Relaxed structures: Rb4IrO4

One point defect at a time was put into Rb4IrO4: O vacancy; Ir vacancy. The perfect cell has 36 atoms. Its lattice was held, and the atoms relaxed.

Rb4IrO4 (C2/m), spin-polarized, relaxed in r2SCAN:
{"group": "C2/m", "cell": {"a": 9.69, "b": 6.52, "c": 6.382, "beta": 106.68}, "sites": [["Ir", "2a", 0, 0, 0], ["O", "8j", 0.1074, 0.2074, 0.1917], ["Rb", "4i", 0.1208, 0.5, 0.8543], ["Rb", "4i", 0.1905, 0, 0.5905]]}

A neutral O vacancy in Rb4IrO4 (C2/m), 36-atom cell, spin-polarized, relaxed in r2SCAN:
35
Lattice="-1.8493 6.5196 6.1078 -1.8493 -6.5196 6.1078 9.6898 0 0.0278" pbc="T T T"
Rb 3.308 0.042 0.907
Rb 7.188 0.235 2.635
Rb 0.707 -0.231 3.566
Rb 5.527 3.336 3.649
Rb 5.603 -3.168 3.873
O 2.465 -1.947 4.848
O 2.182 1.673 4.778
O 7.239 -1.331 4.893
O 7.104 -5.118 5.01
O 2.282 -4.64 4.978
O 7.033 1.427 4.97
Rb -0.414 -3.273 5.197
Rb 4.527 -0.012 5.232
Rb -0.517 3.159 5.177
O 2.686 4.686 5.191
Ir 2.839 2.975 5.879
Ir 3.008 -3.276 6.122
Ir 7.834 -0.001 6.152
Rb 1.452 -0.134 6.953
Rb 6.402 3.216 6.968
Rb 6.479 -3.163 7.133
O -1.115 5.117 7.178
O -1.178 -5.211 7.316
O 3.716 -1.901 7.264
O -1.049 -1.431 7.305
O 3.607 -4.637 7.357
O -1.265 1.333 7.36
O 3.552 2.409 7.501
Rb 0.397 -3.314 8.527
Rb 0.45 3.136 8.549
Rb 5.222 0.108 8.626
Rb -1.069 -0.095 9.698
O 5.283 -1.306 11.01
Rb 2.669 0.2 11.295
Ir 5.981 -0.004 12.227

A neutral O vacancy in Rb4IrO4 (C2/m), 36-atom cell, spin-polarized, relaxed in PBEsol:
35
Lattice="-1.8677 6.469 6.0889 -1.8677 -6.469 6.0889 9.6414 0 -0.0161" pbc="T T T"
Rb 3.273 0.093 0.88
Rb 7.137 0.195 2.583
Rb 0.702 -0.201 3.515
Rb 5.491 3.281 3.586
Rb 5.538 -3.183 3.833
O 2.226 1.642 4.716
O 2.358 -1.913 4.84
O 7.068 5.141 4.843
O 7.023 -5.075 4.933
O 2.245 -4.613 4.934
O 7.132 -1.334 4.861
O 7.023 1.385 4.931
Rb -0.447 -3.268 5.176
Rb 4.464 -0.07 5.198
Rb -0.509 3.192 5.197
O 2.524 4.671 5.161
Ir 2.814 2.971 5.822
Ir 2.961 -3.255 6.091
Ir -1.869 -0.002 6.104
Rb 1.443 -0.133 6.884
Rb 6.363 3.21 6.892
Rb 6.388 -3.185 7.05
O 3.668 -1.88 7.24
O -1.133 5.066 7.175
O -1.196 -5.145 7.281
O 3.612 -4.623 7.313
O -1.106 -1.39 7.255
O -1.233 1.333 7.311
O 3.56 2.445 7.434
Rb 0.346 -3.277 8.484
Rb 0.419 3.145 8.539
Rb 5.13 0.088 8.601
Rb -1.101 -0.06 9.669
Rb 2.588 0.174 11.277
Ir 5.89 -0.008 12.144

A neutral Ir vacancy in Rb4IrO4 (C2/m), 36-atom cell, spin-polarized, relaxed in r2SCAN:
{"group": "C2/m", "cell": {"a": 12.763, "b": 13.039, "c": 9.69, "beta": 106.68}, "sites": [["Ir", "2b", 0, 0.5, 0], ["Ir", "4h", 0, 0.2438, 0.5], ["O", "8j", 0.0916, 0.1416, 0.6119], ["O", "8j", 0.095, 0.3479, 0.6013], ["O", "8j", 0.0959, 0.3985, 0.106], ["O", "8j", 0.1258, 0.1247, 0.1265], ["Rb", "4i", 0.0748, 0.5, 0.3788], ["Rb", "4i", 0.077, 0, 0.364], ["Rb", "4i", 0.195, 0, 0.8417], ["Rb", "4i", 0.1974, 0.5, 0.7988], ["Rb", "8j", 0.0702, 0.2474, 0.881], ["Rb", "8j", 0.2091, 0.2618, 0.3146]]}

A neutral Ir vacancy in Rb4IrO4 (C2/m), 36-atom cell, spin-polarized, relaxed in PBEsol:
{"group": "C2/m", "cell": {"a": 12.738, "b": 12.938, "c": 9.641, "beta": 107.15}, "sites": [["Ir", "2b", 0, 0.5, 0], ["Ir", "4h", 0, 0.2407, 0.5], ["O", "8j", 0.0892, 0.1404, 0.6168], ["O", "8j", 0.0932, 0.3458, 0.6005], ["O", "8j", 0.0933, 0.3984, 0.1094], ["O", "8j", 0.1425, 0.1205, 0.1215], ["Rb", "4i", 0.0777, 0, 0.3385], ["Rb", "4i", 0.08, 0.5, 0.3809], ["Rb", "4i", 0.1865, 0.5, 0.7941], ["Rb", "4i", 0.1946, 0, 0.862], ["Rb", "8j", 0.071, 0.2437, 0.8862], ["Rb", "8j", 0.2114, 0.2598, 0.3105]]}
